Relaxed structures: P-6m2 WC(11-20) on P-31m CdAs2O6(10-10)

5 cells of WC(11-20) on 3 of CdAs2O6(10-10), with [1-100] along [0001]; the film is strained by +2.6% and −3.1% in the plane and +0.1% along its normal. The learned potential PET-MAD placed the film on the substrate, for up to three pairs of terminations. DFT then relaxed up to 6 Å on each side of the interface, with the rest of the substrate held and the rest of the film rigid, and the same atoms of each slab alone.

The strained slab of P-6m2 WC(11-20) alone (40 C and 40 W atoms), relaxed in r2SCAN+rVV10:
80
Lattice="0 4.8772 0 -14.5326 0 0 0 0 23.04" pbc="T T F"
W -13.352 0.006 6.516
W -10.445 0.006 6.516
W -7.539 0.006 6.516
W -4.632 0.006 6.516
W -1.726 0.006 6.516
C -11.899 3.452 6.559
C -8.992 3.452 6.559
C -6.085 3.452 6.559
C -3.179 3.452 6.559
C -0.273 3.452 6.559
C -11.899 0.905 7.871
C -8.992 0.905 7.871
C -6.085 0.905 7.871
C -3.179 0.905 7.871
C -0.272 0.905 7.871
W -13.352 2.525 7.871
W -10.445 2.525 7.871
W -7.539 2.525 7.871
W -4.632 2.525 7.871
W -1.726 2.525 7.871
W -13.352 0.082 9.344
W -10.445 0.082 9.344
W -7.539 0.082 9.344
W -4.632 0.082 9.344
W -1.726 0.082 9.344
C -11.899 3.326 9.343
C -8.992 3.326 9.343
C -6.086 3.326 9.343
C -3.179 3.326 9.343
C -0.273 3.326 9.343
C -11.899 0.885 10.798
C -8.992 0.885 10.798
C -6.085 0.885 10.798
C -3.179 0.885 10.798
C -0.272 0.885 10.798
W -13.352 2.516 10.788
W -10.445 2.516 10.788
W -7.539 2.516 10.788
W -4.632 2.516 10.788
W -1.726 2.516 10.788
C -11.901 3.32 12.25
C -8.994 3.32 12.25
C -6.088 3.32 12.25
C -3.181 3.32 12.25
C -0.275 3.32 12.25
W -13.351 0.078 12.255
W -10.444 0.078 12.255
W -7.537 0.078 12.255
W -4.631 0.078 12.255
W -1.724 0.078 12.255
C -11.9 0.883 13.7
C -8.994 0.883 13.7
C -6.087 0.883 13.7
C -3.181 0.883 13.7
C -0.274 0.883 13.7
W -13.351 2.524 13.698
W -10.445 2.524 13.698
W -7.538 2.524 13.698
W -4.632 2.524 13.698
W -1.726 2.524 13.698
W -13.351 0.085 15.199
W -10.444 0.085 15.199
W -7.538 0.085 15.199
W -4.631 0.085 15.199
W -1.725 0.085 15.199
C -11.9 3.331 15.169
C -8.993 3.331 15.169
C -6.087 3.331 15.169
C -3.18 3.331 15.169
C -0.274 3.331 15.169
C -11.897 1.004 16.473
C -8.991 1.004 16.473
C -6.084 1.004 16.473
C -3.178 1.004 16.473
C -0.271 1.004 16.473
W -13.351 2.437 16.51
W -10.445 2.437 16.51
W -7.538 2.437 16.51
W -4.632 2.437 16.51
W -1.725 2.437 16.51
